Relaxed structures: Fm-3m VH2(111) on 4H SiC(10-10)

4 cells of VH2(111) on 1 of SiC(10-10), with [10-1] along [1-210]; the film is strained by +4.0% and −1.8% in the plane and −0.6% along its normal. The learned potential PET-MAD placed the film on the substrate, for up to three pairs of terminations. DFT then relaxed up to 6 Å on each side of the interface, with the rest of the substrate held and the rest of the film rigid, and the same atoms of each slab alone.

The interface (28 C, 32 H, 28 Si and 16 V atoms), relaxed in r2SCAN+rVV10:
104
Lattice="3.074 0 0 0 10.0628 0 0 0 40.32" pbc="T T F"
C 1.536 0.694 6.62
Si 1.536 2.399 6.681
C 3.072 3.258 7.238
Si 3.072 9.985 7.229
Si 3.072 5.066 7.535
C 3.071 8.194 7.466
Si 1.535 7.62 8.2
C 1.536 5.689 8.272
C 3.073 0.627 9.146
Si 0 2.467 9.181
Si 1.536 0.002 10.017
C 1.536 3.169 10.005
Si 1.537 5.047 10.077
C 1.536 8.179 10.054
C 3.073 5.664 10.922
Si 0 7.579 10.915
C 1.537 0.625 11.811
Si 1.537 2.516 11.811
Si 0 0.001 12.698
C 0 3.147 12.698
Si 0 5.033 12.698
C 0 8.178 12.698
C 1.537 5.656 13.586
Si 1.537 7.548 13.586
C 0 0.625 14.473
Si 0 2.516 14.473
Si 1.537 0.001 15.36
C 1.537 3.147 15.36
Si 1.537 5.033 15.36
C 1.537 8.178 15.36
C 0 5.656 16.248
Si 0 7.548 16.248
C 1.537 0.625 17.135
Si 1.537 2.516 17.135
Si 0 0.001 18.023
C 0 3.147 18.023
Si 0 5.033 18.023
C 0 8.178 18.023
C 1.537 5.656 18.91
Si 1.537 7.548 18.91
C 0 0.626 19.825
Si 3.073 2.523 19.83
Si 1.537 5.015 20.65
Si 1.537 0.022 20.724
C 1.536 3.132 20.728
C 1.537 8.199 20.698
C 0 5.658 21.469
Si 0 7.519 21.524
C 1.537 0.648 22.55
Si 1.537 2.56 22.587
Si 0 4.982 23.227
C 0 8.215 23.348
Si 0 0.021 23.427
C 0 3.166 23.434
C 1.537 5.66 23.916
Si 1.537 7.419 24.006
H 3.073 1.42 25.046
H 1.537 3.963 25.324
H 1.536 9.091 25.341
H 0 6.518 25.56
V 0 3.096 25.684
V 1.535 0.706 25.835
V 3.073 8.267 25.876
V 1.537 5.653 25.97
H 1.537 2.381 26.362
H 0 4.785 26.42
H 1.537 7.421 26.528
H 3.073 10 26.459
H 1.536 0.625 27.619
H 3.074 3.13 27.598
H 3.074 8.219 27.675
H 1.537 5.665 27.779
V 1.537 2.324 28.193
V 1.537 7.403 28.249
V 3.074 9.914 28.24
V 0 4.823 28.256
H 3.073 1.542 28.819
H 1.537 4.006 28.817
H 3.074 6.551 28.829
H 1.536 9.109 28.826
H 1.536 2.317 30.054
H 3.073 4.833 30.054
H 1.536 7.348 30.054
H 3.073 9.864 30.054
V 3.073 1.506 30.629
V 1.536 4.022 30.629
V 3.073 6.537 30.629
V 1.536 9.053 30.629
H 1.537 0.701 31.224
H 0 3.216 31.224
H 1.537 5.732 31.224
H 0 8.248 31.224
H 3.073 1.511 32.458
H 1.536 4.027 32.458
H 3.073 6.543 32.458
H 1.536 9.058 32.458
V 1.537 0.71 32.966
V 0 3.225 32.966
V 1.537 5.741 32.966
V 0 8.257 32.966
H 1.539 2.393 33.726
H 0.002 4.909 33.726
H 1.539 7.424 33.726
H 0.002 9.94 33.726

The strained slab of Fm-3m VH2(111) alone (32 H and 16 V atoms), relaxed in r2SCAN+rVV10:
48
Lattice="3.074 0 0 0 10.0628 0 0 0 21.6" pbc="T T F"
H 0.001 1.49 6.46
H 1.538 4.006 6.46
H 0 6.522 6.46
H 1.537 9.037 6.46
V 1.538 0.668 7.268
V 0.001 3.184 7.268
V 1.537 5.7 7.268
V 0 8.215 7.268
H 1.538 2.383 7.772
H 0 4.899 7.772
H 1.537 7.415 7.772
H 0.001 9.93 7.772
H 1.537 0.664 9.015
H 0.001 3.18 9.014
H 1.537 5.696 9.015
H 0 8.211 9.015
V 1.538 2.373 9.601
V 0 4.889 9.601
V 1.537 7.405 9.601
V 0 9.921 9.601
H 0 1.557 10.184
H 1.537 4.073 10.184
H 0 6.589 10.184
H 1.537 9.104 10.184
H 1.537 2.347 11.415
H 0 4.863 11.415
H 1.537 7.379 11.415
H 0 9.894 11.415
V 0 1.536 11.99
V 1.537 4.052 11.99
V 0 6.568 11.99
V 1.537 9.083 11.99
H 1.538 0.731 12.585
H 0.001 3.247 12.585
H 1.538 5.762 12.585
H 0.001 8.278 12.585
H 0 1.541 13.819
H 1.537 4.057 13.819
H 0 6.573 13.819
H 1.537 9.088 13.819
V 1.538 0.74 14.327
V 0.001 3.256 14.327
V 1.538 5.771 14.327
V 0.001 8.287 14.327
H 1.54 2.423 15.087
H 0.003 4.939 15.087
H 1.54 7.455 15.087
H 0.003 9.97 15.087
